Relaxed structures from a DFT study of Pb on Si's site at the Frank partial of interstitial type in Si (Fd-3m)

They can include metastable forms and reference structures, such as a clean host or a free molecule. Learned potentials proposed many of the starting structures, and made any amorphous part.

The defect in the dipole's cell (PbSi623), relaxed in r2SCAN:
624
Lattice="20.0514 -20.3168 -0.0005 20.2121 20.3168 -0.0013 0 0 15.3992" pbc="T T T"
Si 25.357 -12.392 0.02
Si 18.645 -9.759 0.018
Si 14.113 -9.165 0.004
Si 20.893 -9.012 0.039
Si 14.13 -6.773 0.042
Si 25.558 6.786 0.04
Si 18.796 9.02 0.038
Si 25.577 9.179 0.001
Si 21.044 9.77 0.016
Si 14.337 12.397 0.018
Si 25.37 -10.048 0.057
Si 27.655 -9.519 0.101
Si 27.65 -7.137 0.115
Si 20.915 -6.661 0.078
Si 29.914 -6.547 0.123
Si 23.193 -5.974 0.098
Si 16.364 -5.899 0.067
Si 23.233 -3.598 0.138
Si 16.377 -3.519 0.117
Si 11.797 -2.813 0.12
Si 18.655 -2.739 0.127
Si 21.029 2.749 0.126
Si 27.889 2.812 0.112
Si 23.307 3.53 0.115
Si 16.448 3.604 0.138
Si 23.324 5.911 0.064
Si 16.492 5.979 0.098
Si 9.776 6.564 0.13
Si 18.771 6.669 0.077
Si 12.039 7.146 0.117
Si 12.036 9.528 0.1
Si 14.321 10.055 0.057
Si 29.935 -4.144 0.165
Si 25.517 -2.889 0.162
Si 18.702 -0.367 0.19
Si 20.976 0.377 0.189
Si 14.162 2.895 0.166
Si 9.757 4.167 0.176
Si 25.474 -0.466 0.284
Si 14.172 0.474 0.279
Si 11.913 -0.295 0.424
Si 27.727 0.288 0.406
Si 8.306 -1.339 1.473
Si 6.018 -1.136 1.598
Si 33.737 1.149 1.634
Si 19.751 -19.146 1.749
Si 33.787 -1.116 1.705
Si 5.959 1.126 1.656
Si 31.48 1.464 1.67
Si 3.85 1.956 1.74
Si 37.816 1.98 1.731
Si 22.095 18.349 1.732
Si 17.561 -15.995 1.837
Si 6.386 -4.768 1.84
Si 8.504 -3.636 1.839
Si 35.888 -1.948 1.767
Si 33.326 4.813 1.85
Si 22.132 16.008 1.834
Si 19.948 19.159 1.751
Si 24.119 -16.06 1.869
Si 19.756 -15.203 1.854
Si 26.442 -13.25 1.944
Si 13.089 -13.186 1.872
Si 19.754 -12.872 1.898
Si 15.27 -12.221 1.89
Si 21.988 -12.143 1.919
Si 15.273 -9.867 1.927
Si 10.806 -9.576 1.891
Si 17.501 -9.015 1.947
Si 10.853 -7.197 1.887
Si 33.341 -4.76 1.912
Si 35.632 -4.246 1.871
Si 31.195 3.739 1.877
Si 6.363 4.741 1.897
Si 28.838 7.208 1.884
Si 22.192 9.03 1.944
Si 28.884 9.589 1.888
Si 24.42 9.888 1.923
Si 17.705 12.154 1.918
Si 24.43 12.245 1.885
Si 19.939 12.884 1.895
Si 26.612 13.223 1.865
Si 19.938 15.215 1.853
Si 28.738 -10.439 2.029
Si 22.008 -9.808 1.96
Si 24.284 -9.18 1.984
Si 30.998 -7.488 2.034
Si 24.305 -6.817 2.019
Si 17.515 -6.655 1.988
Si 26.585 -6.197 2.043
Si 12.974 -6.032 1.971
Si 19.776 -5.882 2.007
Si 12.964 -3.595 2.035
Si 19.806 -3.519 2.048
Si 15.223 -2.737 2.049
Si 24.46 2.747 2.047
Si 19.878 3.529 2.047
Si 26.723 3.603 2.027
Si 19.912 5.893 2.005
Si 26.716 6.043 1.966
Si 13.105 6.21 2.046
Si 22.174 6.668 1.985
Si 15.386 6.827 2.02
Si 8.693 7.499 2.04
Si 15.408 9.189 1.984
Si 17.683 9.819 1.959
Si 10.952 10.448 2.027
Si 13.257 13.239 1.954
Si 26.622 -3.788 2.076
Si 28.902 -3.14 2.129
Si 22.092 -2.788 2.066
Si 22.103 -0.412 2.127
Si 17.564 0.422 2.123
Si 17.59 2.798 2.066
Si 10.791 3.158 2.135
Si 13.068 3.802 2.082
Si 15.299 -0.341 2.176
Si 24.361 0.352 2.182
Si 28.813 -0.701 2.412
Si 10.878 0.72 2.423
Si 8.83 -0.068 3.334
Si 30.856 0.076 3.387
Si 5.041 -1.926 3.544
Si 32.542 -1.586 3.596
Si 2.887 -1.158 3.648
Si 7.159 1.597 3.575
Si 34.701 1.94 3.575
Si 20.764 -18.342 3.679
Si 36.881 -1.143 3.685
Si 2.85 1.155 3.663
Si 36.848 1.17 3.665
Si 18.959 18.35 3.692
Si 20.833 -16 3.775
Si 23.049 -15.261 3.797
Si 16.474 -15.225 3.771
Si 16.433 -12.904 3.811
Si 23.079 -12.948 3.841
Si 18.645 -12.097 3.827
Si 11.951 -10.229 3.82
Si 9.705 -6.542 3.802
Si 5.182 -4.216 3.755
Si 9.726 -4.152 3.787
Si 32.251 -3.875 3.819
Si 7.446 3.882 3.819
Si 29.95 4.198 3.812
Si 34.52 4.231 3.763
Si 29.976 6.579 3.814
Si 32.12 7.726 3.8
Si 25.577 9.178 3.85
Si 27.738 10.248 3.814
Si 21.05 12.111 3.824
Si 27.783 12.612 3.793
Si 23.262 12.919 3.806
Si 16.617 12.957 3.842
Si 23.227 15.241 3.765
Si 16.648 15.27 3.799
Si 18.866 16.009 3.776
Si 25.358 -12.39 3.869
Si 25.372 -10.047 3.907
Si 18.648 -9.757 3.868
Si 27.656 -9.516 3.95
Si 14.113 -9.163 3.855
Si 20.896 -9.008 3.888
Si 14.13 -6.772 3.893
Si 20.919 -6.658 3.927
Si 23.198 -5.969 3.947
Si 16.364 -5.899 3.917
Si 23.324 5.911 3.914
Si 16.492 5.98 3.948
Si 18.77 6.67 3.926
Si 25.559 6.785 3.887
Si 18.796 9.02 3.887
Si 12.036 9.528 3.949
Si 21.044 9.77 3.865
Si 14.323 10.049 3.911
Si 14.34 12.389 3.877
Si 27.652 -7.133 3.964
Si 29.917 -6.552 3.975
Si 29.937 -4.155 4.018
Si 23.239 -3.593 3.986
Si 16.376 -3.519 3.967
Si 25.526 -2.883 4.011
Si 11.796 -2.812 3.969
Si 18.653 -2.739 3.977
Si 18.698 -0.367 4.043
Si 20.969 0.377 4.043
Si 21.029 2.75 3.976
Si 27.89 2.832 3.965
Si 14.161 2.895 4.016
Si 23.307 3.531 3.964
Si 16.447 3.604 3.988
Si 9.758 4.166 4.026
Si 9.776 6.563 3.98
Si 12.039 7.146 3.967
Si 25.511 -0.461 4.123
Si 14.17 0.474 4.128
Si 11.912 -0.295 4.274
Si 27.773 0.309 4.264
Si 8.307 -1.339 5.321
Si 31.396 1.353 5.345
Si 6.02 -1.136 5.446
Si 33.745 -1.114 5.523
Si 5.96 1.126 5.504
Si 33.686 1.148 5.458
Si 19.77 -19.147 5.609
Si 35.855 -1.946 5.595
Si 3.851 1.957 5.587
Si 37.84 1.983 5.596
Si 22.105 18.347 5.588
Si 19.962 19.158 5.611
Si 24.12 -16.06 5.718
Si 17.568 -15.992 5.691
Si 19.761 -15.2 5.706
Si 13.08 -13.208 5.719
Si 19.756 -12.87 5.748
Si 15.263 -12.231 5.739
Si 10.805 -9.572 5.744
Si 10.852 -7.194 5.738
Si 6.386 -4.768 5.688
Si 33.333 -4.732 5.748
Si 35.629 -4.246 5.719
Si 8.504 -3.635 5.689
Si 31.188 3.653 5.695
Si 6.364 4.742 5.747
Si 33.309 4.782 5.693
Si 28.829 7.226 5.745
Si 28.88 9.601 5.744
Si 24.43 12.245 5.734
Si 19.941 12.882 5.747
Si 26.612 13.224 5.713
Si 19.94 15.212 5.705
Si 22.135 16.006 5.686
Si 26.442 -13.25 5.793
Si 21.99 -12.142 5.769
Si 15.27 -9.874 5.776
Si 22.01 -9.807 5.81
Si 24.285 -9.18 5.834
Si 17.499 -9.018 5.796
Si 17.515 -6.657 5.837
Si 12.973 -6.031 5.821
Si 26.713 6.05 5.818
Si 22.173 6.669 5.834
Si 22.192 9.031 5.793
Si 15.409 9.187 5.837
Si 17.684 9.818 5.81
Si 24.42 9.888 5.771
Si 17.707 12.153 5.769
Si 13.252 13.259 5.795
Si 28.739 -10.437 5.878
Si 30.999 -7.489 5.886
Si 24.305 -6.816 5.868
Si 26.586 -6.197 5.892
Si 19.777 -5.882 5.856
Si 26.621 -3.789 5.926
Si 12.963 -3.595 5.885
Si 19.807 -3.519 5.897
Si 22.094 -2.787 5.913
Si 15.222 -2.737 5.899
Si 24.462 2.749 5.896
Si 17.589 2.798 5.915
Si 19.876 3.53 5.896
Si 26.722 3.612 5.881
Si 13.068 3.802 5.931
Si 19.911 5.893 5.854
Si 13.105 6.209 5.895
Si 15.386 6.825 5.871
Si 8.694 7.5 5.89
Si 10.954 10.448 5.878
Si 28.9 -3.145 5.976
Si 22.116 -0.411 5.97
Si 15.296 -0.341 6.026
Si 17.558 0.421 5.972
Si 24.383 0.353 6.019
Si 10.79 3.158 5.985
Si 28.811 -0.705 6.265
Si 10.877 0.72 6.274
Si 8.829 -0.069 7.185
Si 30.864 0.075 7.188
Si 5.051 -1.928 7.395
Si 32.541 -1.586 7.44
Si 7.157 1.596 7.425
Si 34.665 1.938 7.405
Si 20.781 -18.34 7.533
Si 2.9 -1.158 7.499
Si 36.851 -1.144 7.519
Si 2.863 1.154 7.515
Si 36.82 1.17 7.499
Si 18.938 18.353 7.533
Si 20.838 -15.998 7.626
Si 23.053 -15.26 7.647
Si 16.468 -15.228 7.619
Si 5.186 -4.218 7.606
Si 9.726 -4.149 7.638
Si 29.963 4.17 7.639
Si 34.513 4.228 7.608
Si 32.12 7.719 7.647
Si 27.78 12.62 7.645
Si 23.23 15.239 7.615
Si 16.646 15.272 7.648
Si 18.863 16.01 7.625
Si 16.43 -12.906 7.66
Si 23.08 -12.947 7.691
Si 25.359 -12.39 7.719
Si 18.643 -12.099 7.677
Si 11.952 -10.233 7.668
Si 18.647 -9.758 7.718
Si 14.112 -9.166 7.704
Si 20.895 -9.01 7.738
Si 14.129 -6.773 7.742
Si 9.704 -6.539 7.653
Si 32.249 -3.873 7.669
Si 7.445 3.882 7.669
Si 29.983 6.561 7.652
Si 25.554 6.79 7.738
Si 18.797 9.019 7.737
Si 25.575 9.182 7.7
Si 21.045 9.769 7.716
Si 27.732 10.259 7.666
Si 21.052 12.109 7.675
Si 14.336 12.4 7.72
Si 23.264 12.918 7.656
Si 16.615 12.958 7.691
Si 25.372 -10.047 7.756
Si 27.656 -9.517 7.799
Si 27.652 -7.135 7.814
Si 20.918 -6.659 7.777
Si 29.916 -6.553 7.825
Si 23.197 -5.97 7.796
Si 16.363 -5.9 7.766
Si 23.238 -3.594 7.835
Si 16.376 -3.52 7.816
Si 11.796 -2.811 7.82
Si 18.653 -2.74 7.825
Si 21.028 2.75 7.824
Si 27.891 2.829 7.814
Si 23.305 3.533 7.812
Si 16.448 3.603 7.838
Si 23.321 5.913 7.763
Si 16.493 5.978 7.798
Si 9.776 6.563 7.83
Si 18.771 6.669 7.777
Si 12.039 7.145 7.817
Si 12.036 9.527 7.799
Si 14.321 10.056 7.757
Si 29.934 -4.155 7.866
Si 25.523 -2.884 7.859
Si 18.698 -0.367 7.887
Si 20.969 0.377 7.882
Si 14.161 2.895 7.866
Si 9.757 4.166 7.876
Si 25.51 -0.462 7.97
Si 14.17 0.474 7.979
Si 11.912 -0.294 8.125
Si 27.771 0.309 8.109
Si 31.399 1.358 9.145
Si 8.308 -1.338 9.174
Si 6.021 -1.136 9.3
Si 33.688 1.15 9.308
Si 19.764 -19.147 9.448
Si 35.85 -1.945 9.443
Si 33.739 -1.113 9.373
Si 5.961 1.125 9.358
Si 3.853 1.957 9.442
Si 37.832 1.982 9.428
Si 22.104 18.348 9.429
Si 19.96 19.158 9.446
Si 17.567 -15.994 9.536
Si 6.387 -4.767 9.542
Si 8.504 -3.635 9.54
Si 31.185 3.651 9.54
Si 33.307 4.78 9.542
Si 22.135 16.006 9.534
Si 24.12 -16.06 9.57
Si 19.76 -15.202 9.554
Si 26.442 -13.25 9.643
Si 13.079 -13.21 9.569
Si 19.755 -12.871 9.597
Si 15.261 -12.233 9.588
Si 21.989 -12.143 9.618
Si 15.269 -9.875 9.625
Si 10.805 -9.572 9.59
Si 17.497 -9.02 9.646
Si 10.853 -7.194 9.586
Si 33.33 -4.731 9.598
Si 35.627 -4.246 9.569
Si 6.364 4.741 9.597
Si 28.829 7.223 9.579
Si 22.192 9.031 9.645
Si 28.881 9.599 9.586
Si 24.42 9.888 9.624
Si 17.707 12.153 9.617
Si 24.43 12.245 9.586
Si 19.941 12.882 9.595
Si 26.612 13.224 9.567
Si 13.251 13.259 9.644
Si 19.941 15.213 9.552
Si 28.738 -10.439 9.727
Si 22.008 -9.809 9.66
Si 24.283 -9.182 9.683
Si 30.998 -7.492 9.734
Si 24.303 -6.819 9.718
Si 17.513 -6.658 9.687
Si 26.583 -6.201 9.742
Si 12.974 -6.031 9.67
Si 19.774 -5.884 9.705
Si 12.964 -3.595 9.734
Si 19.804 -3.521 9.746
Si 15.223 -2.737 9.749
Si 24.456 2.749 9.742
Si 19.877 3.529 9.746
Si 26.717 3.613 9.725
Si 19.912 5.893 9.705
Si 26.711 6.05 9.664
Si 13.106 6.21 9.745
Si 22.173 6.669 9.686
Si 15.386 6.825 9.719
Si 8.694 7.499 9.739
Si 15.409 9.187 9.682
Si 17.684 9.818 9.659
Si 10.953 10.446 9.727
Si 26.615 -3.794 9.774
Si 28.894 -3.148 9.822
Si 22.09 -2.79 9.761
Si 22.101 -0.413 9.812
Si 17.564 0.421 9.822
Si 17.59 2.797 9.766
Si 10.791 3.158 9.835
Si 13.068 3.802 9.782
Si 15.299 -0.341 9.876
Si 24.358 0.352 9.854
Si 28.799 -0.706 10.103
Si 10.879 0.721 10.124
Si 8.831 -0.068 11.037
Si 30.86 0.083 10.986
Si 5.042 -1.926 11.246
Si 32.528 -1.585 11.288
Si 2.888 -1.158 11.349
Si 36.837 1.169 11.341
Si 7.16 1.597 11.277
Si 34.683 1.932 11.252
Si 20.765 -18.343 11.382
Si 36.874 -1.143 11.353
Si 2.851 1.155 11.365
Si 18.954 18.351 11.374
Si 20.833 -16.001 11.475
Si 23.049 -15.262 11.497
Si 16.469 -15.23 11.466
Si 16.43 -12.908 11.508
Si 23.077 -12.949 11.541
Si 18.642 -12.1 11.526
Si 11.951 -10.231 11.515
Si 9.705 -6.542 11.503
Si 5.183 -4.215 11.457
Si 9.727 -4.152 11.488
Si 32.241 -3.874 11.519
Si 7.446 3.883 11.519
Si 29.947 4.189 11.476
Si 34.515 4.223 11.454
Si 29.974 6.572 11.492
Si 32.117 7.723 11.493
Si 27.738 10.248 11.516
Si 21.05 12.111 11.525
Si 27.783 12.612 11.495
Si 23.263 12.919 11.507
Si 16.617 12.958 11.539
Si 23.228 15.241 11.465
Si 16.648 15.272 11.495
Si 18.865 16.01 11.472
Si 25.356 -12.393 11.569
Si 25.369 -10.05 11.606
Si 18.645 -9.76 11.567
Si 27.654 -9.521 11.649
Si 14.112 -9.164 11.553
Si 20.893 -9.012 11.587
Si 14.13 -6.773 11.591
Si 20.915 -6.662 11.626
Si 23.192 -5.975 11.646
Si 16.364 -5.9 11.616
Si 23.324 5.912 11.614
Si 16.492 5.979 11.648
Si 18.771 6.669 11.627
Si 25.558 6.787 11.589
Si 18.796 9.02 11.587
Si 25.577 9.179 11.551
Si 12.036 9.527 11.649
Si 21.044 9.77 11.566
Si 14.322 10.05 11.603
Si 14.34 12.391 11.563
Si 27.647 -7.14 11.664
Si 29.912 -6.56 11.672
Si 29.927 -4.166 11.708
Si 23.23 -3.599 11.683
Si 16.377 -3.519 11.666
Si 25.514 -2.893 11.706
Si 11.797 -2.812 11.67
Si 18.654 -2.739 11.676
Si 18.701 -0.367 11.739
Si 20.974 0.377 11.736
Si 21.029 2.749 11.675
Si 27.879 2.835 11.66
Si 14.162 2.895 11.716
Si 23.307 3.531 11.663
Si 16.448 3.604 11.688
Si 9.758 4.167 11.726
Si 9.776 6.564 11.68
Si 12.039 7.145 11.667
Si 25.469 -0.469 11.799
Si 14.172 0.474 11.828
Si 27.706 0.31 11.91
Si 11.914 -0.295 11.974
Si 31.428 1.449 12.855
Si 8.306 -1.339 13.023
Si 6.019 -1.136 13.148
Si 33.681 1.14 13.142
Si 33.764 -1.124 13.202
Si 5.959 1.126 13.206
Si 19.755 -19.147 13.303
Si 35.874 -1.946 13.272
Si 3.85 1.957 13.289
Si 37.82 1.978 13.286
Si 22.095 18.349 13.284
Si 19.949 19.158 13.301
Si 24.119 -16.06 13.419
Si 17.561 -15.997 13.387
Si 19.755 -15.205 13.405
Si 13.084 -13.194 13.414
Si 19.751 -12.875 13.447
Si 15.266 -12.225 13.436
Si 10.806 -9.575 13.441
Si 10.853 -7.196 13.437
Si 6.387 -4.768 13.39
Si 33.337 -4.752 13.434
Si 35.629 -4.244 13.415
Si 8.504 -3.636 13.389
Si 31.196 3.694 13.364
Si 6.363 4.741 13.447
Si 33.316 4.802 13.382
Si 28.837 7.21 13.438
Si 28.885 9.59 13.441
Si 24.43 12.245 13.435
Si 19.939 12.884 13.446
Si 26.612 13.223 13.415
Si 19.938 15.215 13.403
Si 22.133 16.007 13.384
Si 26.441 -13.25 13.493
Si 21.985 -12.148 13.469
Si 15.272 -9.87 13.474
Si 22.002 -9.815 13.51
Si 24.276 -9.191 13.533
Si 17.5 -9.017 13.496
Si 17.515 -6.656 13.537
Si 12.974 -6.032 13.52
Si 26.715 6.046 13.517
Si 22.174 6.668 13.535
Si 22.192 9.03 13.494
Si 15.409 9.189 13.533
Si 17.683 9.819 13.509
Si 24.42 9.887 13.473
Si 17.705 12.154 13.467
Si 13.255 13.244 13.484
Si 28.738 -10.438 13.578
Si 30.998 -7.489 13.584
Si 24.29 -6.831 13.568
Si 26.567 -6.221 13.592
Si 19.776 -5.883 13.555
Si 26.592 -3.821 13.623
Si 12.964 -3.595 13.584
Si 19.806 -3.519 13.597
Si 22.093 -2.789 13.614
Si 15.224 -2.737 13.599
Si 24.46 2.748 13.595
Si 17.591 2.798 13.616
Si 19.878 3.529 13.596
Si 26.72 3.609 13.582
Si 13.069 3.802 13.631
Si 19.912 5.893 13.555
Si 13.106 6.21 13.595
Si 15.386 6.826 13.57
Si 8.693 7.499 13.59
Si 10.952 10.448 13.578
Si 28.862 -3.186 13.659
Si 22.111 -0.412 13.668
Si 15.3 -0.341 13.726
Si 17.565 0.421 13.672
Si 24.374 0.351 13.717
Si 10.791 3.158 13.685
Si 28.573 -0.785 13.878
Si 10.878 0.72 13.974
Si 8.829 -0.068 14.885
Pb 30.812 0.067 14.936
Si 5.043 -1.927 15.095
Si 7.158 1.597 15.125
Si 34.643 1.946 15.095
Si 20.768 -18.343 15.231
Si 32.709 -1.714 15.163
Si 2.889 -1.158 15.198
Si 36.844 -1.143 15.215
Si 2.853 1.155 15.214
Si 36.801 1.171 15.194
Si 18.933 18.357 15.23
Si 20.833 -16.001 15.325
Si 23.049 -15.262 15.347
Si 16.463 -15.229 15.317
Si 5.183 -4.216 15.305
Si 9.727 -4.152 15.337
Si 29.975 4.147 15.338
Si 34.503 4.236 15.304
Si 29.99 6.546 15.35
Si 32.122 7.718 15.345
Si 27.782 12.613 15.344
Si 23.228 15.241 15.315
Si 16.646 15.274 15.345
Si 18.861 16.014 15.323
Si 16.429 -12.906 15.358
Si 23.078 -12.949 15.391
Si 18.641 -12.1 15.376
Si 11.952 -10.234 15.367
Si 9.705 -6.542 15.352
Si 32.263 -3.949 15.375
Si 7.446 3.882 15.369
Si 27.737 10.249 15.365
Si 21.05 12.11 15.374
Si 23.263 12.919 15.356
Si 16.615 12.959 15.389
